Relaxed structures from a DFT study of the aqueous cleavage of the Si-N bond of Si(OH)2F-NHSiH3 (a cluster model of silicon nitride) by water; 3 further explicit waters

They can include metastable forms and fragments. Learned potentials proposed many of the starting structures.

The reactants' complex (1 F, 14 H, 1 N, 6 O and 2 Si atoms, singlet), relaxed in B3LYP-D4 in a continuum of water:
24
pbc="F F F"
O -0.007 1.94 -0.478
Si 0.989 1.478 0.717
O 0.285 1.017 2.102
F 1.756 2.842 1.121
N 2.093 0.295 0.153
Si 2.938 0.234 -1.376
O 0.016 -1.95 -0.222
O -1.457 -1.016 1.952
O -1.411 -0.07 -1.586
O -3.362 0.074 0.359
H -0.533 1.244 -0.956
H -0.354 0.253 2.1
H 2.583 -0.196 0.908
H 2 0.661 -2.438
H 4.133 1.116 -1.408
H 3.379 -1.162 -1.61
H -0.502 -1.814 0.603
H 0.799 -1.378 -0.094
H -1.787 -1.434 2.761
H -2.251 -0.662 1.47
H -0.907 -0.853 -1.243
H -1.471 -0.175 -2.548
H -4.133 -0.479 0.161
H -2.799 0.033 -0.449

The products' complex (1 F, 14 H, 1 N, 6 O and 2 Si atoms, singlet), relaxed in B3LYP-D4 in a continuum of water:
24
pbc="F F F"
O 1.478 -0.44 1.46
Si -0.001 -0.482 2.122
O -1.005 0.626 1.47
F 0.236 -0.149 3.68
N 1.34 -0.692 -1.248
Si 1.574 0.835 -2.068
O -1.586 -2.748 -0.283
O -1.949 -0.148 -1.075
O -0.73 -1.927 2.11
O -0.142 3.126 1.145
H 1.502 -0.528 0.451
H -0.671 1.561 1.354
H 1.999 -1.428 -1.513
H 1.245 0.799 -3.518
H 0.711 1.846 -1.415
H 3.001 1.202 -1.908
H -1.759 -1.863 -0.691
H -0.875 -3.139 -0.815
H 0.396 -1.079 -1.332
H -1.703 0.227 -0.201
H 0.44 3.165 0.368
H -1.04 -2.293 1.233
H 0.414 3.424 1.883
H -2.875 0.107 -1.209

An intermediate (1 F, 14 H, 1 N, 6 O and 2 Si atoms, singlet), relaxed in B3LYP-D4 in a continuum of water:
24
pbc="F F F"
O 0.997 -0.906 -0.827
Si 0.199 -0.872 0.66
O 1.161 -1.078 2.011
F -0.188 -2.545 0.565
N -1.467 -0.443 0.736
Si -2.822 -1.505 0.595
O 3.234 1.515 0.875
O 0.214 0.762 -2.868
O 0.653 0.947 0.796
O -0.356 2.596 -0.963
H 1.033 -1.793 -1.215
H 1.237 -2 2.293
H -1.7 0.538 0.879
H -2.841 -2.255 -0.688
H -2.915 -2.502 1.694
H -4.043 -0.657 0.648
H 3.715 1 0.208
H 3.635 1.256 1.72
H 0.489 0.114 -2.175
H -0.258 2.012 -1.76
H 0.241 1.597 0.139
H 1.635 1.148 0.838
H -1.311 2.722 -0.849
H -0.542 0.35 -3.314

An intermediate (1 F, 14 H, 1 N, 6 O and 2 Si atoms, singlet), relaxed in B3LYP-D4 in a continuum of water:
24
pbc="F F F"
O -1.189 1.016 0.412
Si -0.247 -0.38 0.627
O -0.069 -1.391 -0.718
F -1.687 -1.264 1.092
N 0.445 -0.752 2.17
Si -0.305 -1.601 3.472
O -1.052 2.58 -1.803
O 1.254 1.45 -2.192
O 1.21 0.5 0.075
O 0.679 -0.839 -3.264
H -2.116 0.883 0.659
H -0.757 -2.07 -0.759
H 1.406 -0.458 2.332
H -0.646 -3.013 3.156
H 0.673 -1.623 4.594
H -1.543 -0.947 3.971
H -1.159 2.076 -0.954
H -1.021 3.516 -1.551
H 0.389 1.98 -2.186
H 1.086 0.629 -2.764
H 1.28 1.038 -1.178
H 1.496 1.196 0.685
H 0.431 -1.146 -2.353
H 1.441 -1.379 -3.525

An intermediate (1 F, 14 H, 1 N, 6 O and 2 Si atoms, singlet), relaxed in B3LYP-D4 in a continuum of water:
24
pbc="F F F"
O 1.075 1.314 -0.008
Si -0.531 1.597 0.376
O -0.991 1.77 1.968
F -0.373 3.279 0.132
N -0.714 -0.334 0.667
Si -0.002 -1.025 2.178
O 0.416 -2.141 -1.514
O -1.503 -0.556 -2.82
O -1.694 1.443 -0.818
O 2.631 -0.88 -0.579
H 1.575 2.114 -0.227
H -1.018 2.682 2.29
H -0.354 -0.853 -0.153
H 0.323 -2.44 1.891
H 1.221 -0.278 2.517
H -1.023 -0.937 3.239
H 0.34 -3.022 -1.119
H -0.843 -1.155 -2.413
H -1.722 -0.533 0.663
H -1.613 0.153 -2.153
H 2.133 -0.05 -0.387
H -1.923 2.275 -1.258
H 3.294 -0.633 -1.241
H 1.297 -1.789 -1.231
